Relaxed surfaces of Li8Sb (P-3m1)

Miller indices refer to the conventional cell with roughly a = 4.5 Å, c = 8.7 Å. A slab's termination, or an adsorbate's site, needn't be the most stable one. Unless it was free, the lattice is the bulk crystal's, which may come from another functional.

A (0001) slab (32 Li and 4 Sb atoms), relaxed in r2SCAN with the first 20 atoms held:
36
Lattice="4.6346 0 0 0 8.0273 0 0 0 32.4362" pbc="T T F"
Li 0 0 11.694
Li 2.317 4.014 11.694
Li 0 2.676 13.07
Li 2.317 6.689 13.07
Li 2.317 1.338 13.676
Li 0 5.352 13.676
Li 0 0 15.052
Li 2.317 4.014 15.052
Li 0 2.676 16.218
Li 2.317 6.689 16.218
Li 2.317 1.338 16.849
Li 0 5.352 16.849
Sb 0 0 17.912
Sb 2.317 4.014 17.912
Li 0 2.676 18.976
Li 2.317 6.689 18.976
Li 2.317 1.338 19.606
Li 0 5.352 19.606
Li 0 0 20.772
Li 2.317 4.014 20.772
Li 2.317 6.681 7.611
Li 2.317 1.52 7.789
Li 0 5.1 7.825
Sb 0 7.925 8.705
Sb 2.317 4.085 8.874
Li 0 2.625 9.476
Li 2.317 6.701 10.129
Li 2.317 1.417 10.521
Li 0 5.266 10.475
Li 0 2.508 22.061
Li 2.317 6.921 22.084
Li 0 5.218 22.492
Li 2.317 1.547 23.183
Li 2.317 4.659 24.104
Li 0 7.599 24.194
Li 0 2.785 24.991

A (0001) slab (16 Li and 2 Sb atoms), relaxed in r2SCAN with the first 9 atoms held:
18
Lattice="4.6346 0 0 -2.3173 4.0137 0 0 0 31.2703" pbc="T T F"
Li 0 0 11.694
Li 0 2.676 13.07
Li 2.317 1.338 13.676
Li 0 0 15.052
Li 0 2.676 16.218
Li 2.317 1.338 16.849
Sb 0 0 17.912
Li 0 2.676 18.976
Li 2.317 1.338 19.606
Li 0 2.676 7.256
Li 2.317 1.338 8.136
Sb 0 0 8.542
Li 0 2.676 9.923
Li 2.317 1.338 10.859
Li 0 0 20.795
Li 0 2.676 22.103
Li 2.317 1.338 22.602
Li 0 0 24.14

A (10-12) slab (32 Li and 4 Sb atoms), relaxed in r2SCAN with the first 12 atoms held:
36
Lattice="4.6346 0 0 0 12.1182 0 0 0 25.9003" pbc="T T F"
Li 2.317 4.645 11.327
Sb 0 6.801 11.447
Li 2.317 8.956 11.567
Li 0 11.746 12.248
Li 2.317 2 12.559
Li 0 4.231 12.747
Li 2.317 6.711 13.154
Li 0 8.943 13.341
Li 2.317 11.314 13.652
Li 0 1.987 14.334
Sb 2.317 4.142 14.454
Li 0 6.297 14.573
Li 2.317 0.086 7.333
Li 2.317 4.785 7.322
Li 0 2.423 7.43
Li 0 8.243 7.589
Sb 2.317 9.605 8.48
Li 0 11.299 8.629
Li 2.317 2.524 9.194
Li 0 4.827 9.462
Li 2.317 7.027 9.606
Li 0 9.249 10.185
Li 2.317 11.665 10.392
Li 0 1.823 10.576
Li 2.317 9.119 15.325
Li 0 11.396 15.509
Li 2.317 1.694 15.715
Li 0 3.915 16.295
Li 2.317 6.115 16.438
Li 0 8.419 16.706
Li 2.317 11.761 17.271
Sb 0 1.338 17.42
Li 2.317 2.699 18.311
Li 2.317 8.52 18.471
Li 0 6.158 18.578
Li 0 10.857 18.567

A (01-12) slab (32 Li and 4 Sb atoms), relaxed in r2SCAN with the first 12 atoms held:
36
Lattice="4.6346 0 0 0 12.1182 0 0 0 25.7066" pbc="T T F"
Li 2.317 10.435 11.052
Sb 0 0 11.35
Li 2.317 1.683 11.648
Li 0 3.041 12.232
Li 2.317 4.801 12.462
Li 0 6.718 12.553
Li 2.317 8.059 13.154
Li 0 9.976 13.244
Li 2.317 11.735 13.474
Li 0 0.976 14.059
Sb 2.317 2.659 14.357
Li 0 4.342 14.654
Li 2.317 2.153 7.156
Li 0 4.378 7.422
Li 2.317 6.537 7.782
Li 0 8.169 7.761
Li 0 11.113 7.917
Sb 2.317 9.497 8.347
Li 2.317 0.135 9.326
Li 0 2.052 9.433
Li 2.317 3.959 9.486
Li 0 5.537 10.056
Li 0 9.328 10.226
Li 2.317 7.484 10.36
Li 0 7.292 15.346
Li 2.317 5.448 15.48
Li 2.317 9.239 15.651
Li 0 10.818 16.221
Li 2.317 0.607 16.273
Li 0 2.523 16.381
Sb 0 5.28 17.36
Li 2.317 3.664 17.789
Li 2.317 6.608 17.945
Li 0 8.24 17.925
Li 2.317 10.398 18.285
Li 0 0.505 18.551

A (10-10) slab (24 Li and 3 Sb atoms), relaxed in r2SCAN:
27
Lattice="4.6346 0 0 0 9.0781 0 0 0 24.9831" pbc="T T F"
Li 0 4.625 7.035
Li 0 1.506 7.309
Li 0 7.766 7.363
Sb 2.317 9.073 8.399
Li 2.317 2.865 8.502
Li 2.317 6.194 8.496
Li 0 4.27 9.72
Li 0 1.029 9.846
Li 0 7.304 9.981
Li 2.317 1.735 11.15
Li 2.317 4.869 11.171
Li 2.317 8.051 11.157
Li 0 2.901 12.407
Sb 0 0 12.492
Li 0 6.177 12.576
Li 2.317 1.027 13.827
Li 2.317 4.209 13.812
Li 2.317 7.343 13.833
Li 0 1.774 15.002
Li 0 8.049 15.137
Li 0 4.808 15.263
Li 2.317 2.884 16.487
Li 2.317 6.213 16.481
Sb 2.317 0.005 16.584
Li 0 1.312 17.62
Li 0 7.573 17.674
Li 0 4.453 17.948

A (10-13) slab (40 Li and 5 Sb atoms), relaxed in r2SCAN:
45
Lattice="4.6346 0 0 2.3173 15.0797 0 0 0 25.4683" pbc="T T F"
Li 2.317 11.489 6.624
Li 4.635 5.301 7.037
Li 4.635 14.801 7.333
Li 4.635 1.968 7.914
Sb 4.635 12.05 7.943
Li 2.317 7.103 8.09
Li 4.635 9.275 8.536
Li 2.317 4.125 8.587
Li 2.317 13.785 8.677
Li 2.317 11.261 9.455
Li 2.317 1.503 9.704
Li 4.635 6.673 9.809
Li 4.635 13.615 10.3
Li 4.635 3.816 10.438
Sb 2.317 8.664 10.367
Li 4.635 10.821 10.859
Li 4.635 0.781 10.956
Li 2.317 5.947 11.166
Li 4.635 8.277 12.018
Li 2.317 3.328 12.112
Li 2.317 13.358 12.097
Li 2.317 10.439 12.611
Sb 4.635 5.465 12.734
Li 2.317 0.491 12.857
Li 2.317 7.602 13.357
Li 4.635 12.652 13.371
Li 4.635 2.653 13.45
Li 2.317 4.983 14.303
Li 4.635 10.149 14.512
Li 4.635 0.109 14.61
Li 4.635 7.115 15.03
Sb 2.317 2.266 15.101
Li 2.317 12.395 15.169
Li 4.635 4.257 15.659
Li 2.317 9.427 15.765
Li 4.635 14.748 16.013
Li 4.635 12.225 16.791
Li 4.635 1.655 16.932
Li 2.317 6.805 16.881
Li 2.317 3.827 17.379
Sb 2.317 13.96 17.525
Li 4.635 8.963 17.554
Li 2.317 11.209 18.135
Li 4.635 5.629 18.431
Li 4.635 14.521 18.844

A (10-11) slab (24 Li and 3 Sb atoms), relaxed in r2SCAN with the first 11 atoms held:
27
Lattice="4.6346 0 0 2.3173 9.9258 0 0 0 25.0969" pbc="T T F"
Li 4.635 4.59 10.615
Li 2.317 1.724 10.811
Li 2.317 9.295 11.233
Li 4.635 7.112 11.73
Li 2.317 4.625 12.094
Li 4.635 2.441 12.591
Li 2.317 0.087 13.013
Li 2.317 7.147 13.209
Sb 4.635 5.057 13.747
Li 2.317 2.967 14.286
Li 4.635 0.101 14.482
Li 4.635 3.292 6.88
Li 2.317 1.101 7.596
Li 2.317 8.819 8.05
Li 4.634 6.285 8.403
Li 2.317 4.141 8.829
Li 4.635 1.791 9.293
Li 4.635 8.852 9.734
Sb 2.317 6.724 10.027
Li 4.635 7.678 14.917
Li 2.317 5.443 15.416
Li 4.635 2.986 15.716
Li 2.317 0.859 16.342
Li 2.318 8.307 16.857
Sb 2.317 3.473 17.346
Li 4.634 5.236 17.315
Li 4.634 2.419 18.366

A (20-23) slab (56 Li and 7 Sb atoms), relaxed in r2SCAN:
63
Lattice="4.6346 0 0 2.3173 21.7861 0 0 0 24.6723" pbc="T T F"
Li 2.317 18.052 6.704
Li 2.317 21.179 6.789
Li 4.635 14.878 6.896
Li 2.317 3.033 7.112
Li 2.317 12.449 7.296
Sb 4.635 19.584 7.312
Li 2.317 7.524 7.417
Li 4.635 5.289 7.46
Li 4.635 10.146 7.481
Li 2.317 0.185 8.714
Li 4.635 2.621 8.874
Li 4.635 17.318 8.876
Sb 4.635 7.682 8.966
Li 2.317 15.132 9.022
Li 2.317 19.584 8.987
Li 2.317 9.834 9.117
Li 4.635 12.827 9.077
Li 2.317 5.335 9.217
Li 4.635 19.554 10.403
Li 2.317 12.332 10.596
Li 4.635 0.509 10.664
Li 2.317 2.915 10.707
Li 4.635 5.283 10.689
Li 2.317 7.7 10.722
Li 4.635 10.03 10.729
Sb 2.317 17.367 10.745
Li 4.635 15.355 10.889
Li 2.317 0.369 12.139
Sb 2.317 5.347 12.336
Li 4.635 7.589 12.262
Li 2.317 14.919 12.26
Li 2.317 19.725 12.272
Li 4.635 3.105 12.41
Li 4.635 12.756 12.4
Li 4.635 17.562 12.412
Li 2.317 10.326 12.533
Li 2.317 17.126 13.783
Li 4.635 0.665 13.943
Sb 4.635 15.114 13.927
Li 2.317 2.995 13.95
Li 4.635 5.411 13.983
Li 2.317 7.779 13.966
Li 4.635 10.185 14.008
Li 4.635 20.149 14.076
Li 2.317 12.927 14.269
Li 2.317 5.36 15.455
Li 2.317 0.86 15.555
Li 2.317 19.654 15.595
Sb 4.635 3.012 15.707
Li 4.635 12.896 15.685
Li 4.635 17.348 15.65
Li 4.635 8.074 15.798
Li 2.317 15.163 15.797
Li 2.317 10.51 15.958
Li 4.635 0.549 17.191
Li 4.635 5.406 17.213
Li 2.317 3.171 17.255
Sb 2.317 12.897 17.36
Li 4.635 20.031 17.377
Li 2.317 7.661 17.56
Li 2.317 17.602 17.777
Li 4.635 11.302 17.884
Li 4.635 14.429 17.968

A (01-13) slab (40 Li and 5 Sb atoms), relaxed in r2SCAN with the first 11 atoms held:
45
Lattice="4.6346 0 0 -2.3173 15.0797 0 0 0 24.4615" pbc="T T F"
Li 0 15.031 10.073
Li 2.317 11.923 11.973
Li 0 6.823 12.07
Li 0 10.153 12.098
Sb 0 0 12.231
Li 2.317 1.709 12.187
Li 0 13.371 12.275
Li 2.317 4.927 12.363
Li 2.317 8.257 12.391
Li 0 3.156 12.489
Li 2.317 0.049 14.389
Li 0 9.956 6.603
Li 0 0.088 7.139
Li 0 7.164 7.293
Li 0 3.63 7.504
Li 2.317 5.627 7.452
Sb 2.317 8.647 7.451
Li 2.317 1.766 7.732
Li 0 13.45 7.662
Li 2.317 11.476 7.882
Li 0 8.911 9.314
Li 2.318 3.64 9.737
Li 2.318 7.056 9.786
Li 2.317 13.527 9.763
Li 0 1.673 9.899
Li 0 5.139 9.902
Sb 0 11.826 9.872
Li 2.317 10.036 10.047
Li 0 5.044 14.415
Sb 2.317 3.254 14.59
Li 2.317 9.941 14.56
Li 2.317 13.407 14.562
Li 0 1.553 14.698
Li 0 8.024 14.675
Li 0 11.44 14.725
Li 2.317 6.169 15.147
Li 0 3.604 16.58
Li 0 13.314 16.729
Li 2.317 1.629 16.799
Sb 0 6.433 17.01
Li 0 9.452 17.009
Li 2.317 11.45 16.958
Li 2.317 7.915 17.169
Li 2.317 14.992 17.323
Li 2.317 5.124 17.858

A (11-20) slab (40 Li and 5 Sb atoms), relaxed in r2SCAN:
45
Lattice="8.0273 0 0 0 9.0781 0 0 0 23.5492" pbc="T T F"
Li 2.632 4.386 6.935
Li 5.396 4.692 6.935
Li 2.501 1.273 7.222
Li 5.532 1.575 7.233
Li 0.026 2.813 7.152
Li 8.001 6.265 7.152
Li 2.496 7.503 7.233
Li 5.526 7.805 7.222
Sb 0 0 7.26
Li 3.964 2.888 9.301
Li 4.063 6.19 9.301
Sb 4.014 0 9.384
Li 6.648 4.286 9.35
Li 1.38 4.792 9.35
Li 6.669 1.052 9.543
Li 1.242 1.655 9.54
Li 6.785 7.423 9.54
Li 1.358 8.026 9.543
Sb 0 0 11.775
Li 2.675 1.001 11.775
Li 5.269 1.862 11.775
Li 7.986 2.942 11.775
Li 2.681 4.17 11.775
Li 5.346 4.908 11.775
Li 0.041 6.136 11.775
Li 2.758 7.216 11.775
Li 5.352 8.077 11.775
Li 6.669 1.052 14.006
Li 1.242 1.655 14.009
Li 6.785 7.423 14.009
Li 1.358 8.026 14.006
Sb 4.014 0 14.165
Li 3.964 2.888 14.248
Li 6.648 4.286 14.199
Li 1.38 4.792 14.199
Li 4.063 6.19 14.248
Sb 0 0 16.289
Li 2.501 1.273 16.327
Li 5.532 1.575 16.316
Li 2.496 7.503 16.316
Li 5.526 7.805 16.327
Li 0.026 2.813 16.397
Li 8.001 6.265 16.397
Li 2.632 4.386 16.614
Li 5.396 4.692 16.614

A (20-21) slab (48 Li and 6 Sb atoms), relaxed in r2SCAN:
54
Lattice="4.6346 0 0 2.3173 18.5946 0 0 0 25.959" pbc="T T F"
Li 2.314 18.418 6.921
Li 4.636 3.968 7.628
Li 4.631 15.054 7.565
Li 2.322 9.713 7.751
Li 2.314 12.734 8.184
Sb 4.631 17.742 8.169
Li 2.317 1.89 8.617
Li 4.639 7.183 8.603
Li 2.314 16.114 8.97
Li 2.32 5.212 9.383
Li 4.638 10.043 9.393
Li 4.632 0.149 9.632
Li 4.632 12.968 9.799
Sb 2.321 8.04 10.008
Li 4.636 3.167 10.256
Li 4.631 16.078 10.47
Li 2.319 10.863 10.729
Li 2.315 0.154 11.03
Li 4.638 6.03 11.072
Li 2.315 14.11 11.263
Li 2.318 3.223 11.702
Li 4.637 8.709 11.653
Sb 2.313 16.9 12.006
Li 4.635 11.816 12.329
Li 2.321 6.352 12.421
Li 4.633 1.11 12.59
Li 4.632 14.899 12.935
Li 2.319 9.094 13.024
Li 4.636 4.288 13.369
Li 4.631 17.641 13.538
Li 2.317 12.178 13.63
Sb 4.639 7.094 13.953
Li 2.317 2.175 14.257
Li 2.315 15.284 14.306
Li 4.637 9.883 14.696
Li 2.32 5.245 14.929
Li 2.314 17.963 14.887
Li 4.633 13.13 15.23
Li 2.321 7.915 15.489
Li 4.633 2.232 15.703
Sb 4.63 15.953 15.951
Li 2.32 11.025 16.16
Li 4.637 5.25 16.327
Li 2.314 0.187 16.576
Li 2.314 13.951 16.566
Li 4.638 7.879 16.989
Li 2.317 3.508 17.342
Li 2.313 16.81 17.356
Sb 2.32 6.251 17.79
Li 4.638 11.259 17.775
Li 4.63 14.28 18.208
Li 4.633 1.43 18.331
Li 2.321 8.939 18.394
Li 4.637 5.576 19.038

A (01-11) slab (24 Li and 3 Sb atoms), relaxed in r2SCAN with the first 11 atoms held:
27
Lattice="4.6346 0 0 -2.3173 9.9258 0 0 0 25.439" pbc="T T F"
Li 2.317 4.254 10.811
Li 0 0.615 10.957
Li 0 5.862 11.563
Li 2.317 1.732 11.926
Li 2.317 7.661 12.23
Sb 0 3.246 12.719
Li 0 8.757 13.209
Li 2.317 4.76 13.513
Li 0 0.63 13.876
Li 0 5.877 14.482
Li 2.317 2.238 14.628
Li 0 2.47 7.451
Li 2.317 4.258 8.048
Li 0 6.2 8.334
Li 2.317 9.63 8.36
Sb 2.317 1.612 8.961
Li 2.317 6.957 9.735
Li 0 3.211 9.9
Li 0 8.91 10.173
Li 2.317 7.507 15.266
Li 0 3.28 15.539
Li 0 9.46 15.704
Sb 2.317 4.88 16.478
Li 0 0.292 17.105
Li 0 6.787 17.079
Li 2.317 2.234 17.391
Li 0 4.022 17.988

A (11-21) slab (40 Li and 5 Sb atoms), relaxed in r2SCAN with the first 17 atoms held:
45
Lattice="8.0273 0 0 4.0137 9.3692 0 0 0 25.3505" pbc="T T F"
Li 6.689 2.385 10.696
Li 1.338 2.972 10.846
Li 4.014 4.306 11.186
Li 6.689 5.435 11.475
Li 9.365 6.046 11.631
Sb 4.014 7.077 11.894
Li 6.689 8.107 12.157
Li 9.365 8.718 12.313
Li 8.027 0.478 12.601
Li 2.676 1.812 12.941
Li 5.352 2.399 13.091
Li 8.027 3.732 13.432
Li 2.676 4.862 13.72
Li 5.352 5.473 13.876
Sb 8.027 6.504 14.139
Li 10.703 7.534 14.402
Li 5.352 8.145 14.558
Li 9.63 6.937 7.216
Sb 3.879 8.322 7.571
Li 6.487 9.001 7.576
Li 5.499 0.389 7.911
Li 8.088 1.629 8.076
Li 2.659 3.15 8.36
Li 5.474 3.537 8.52
Li 8.143 4.874 9.078
Li 5.498 6.624 9.103
Li 2.891 6.231 9.387
Sb 8.064 7.651 9.571
Li 10.67 8.764 10.023
Li 5.254 9.189 10.039
Li 3.929 1.086 10.26
Li 8.026 9.255 14.955
Li 6.675 1.201 15.253
Li 1.336 1.729 15.415
Li 3.895 3.076 15.604
Li 6.425 4.14 16.068
Li 9.437 4.79 16.052
Sb 3.998 5.982 16.306
Li 6.603 6.982 16.645
Li 9.559 7.596 16.83
Li 4.163 8.656 17.135
Li 2.903 0.688 17.558
Li 5.638 1.337 17.733
Li 8.47 2.517 17.943
Li 3.666 4.008 18.165
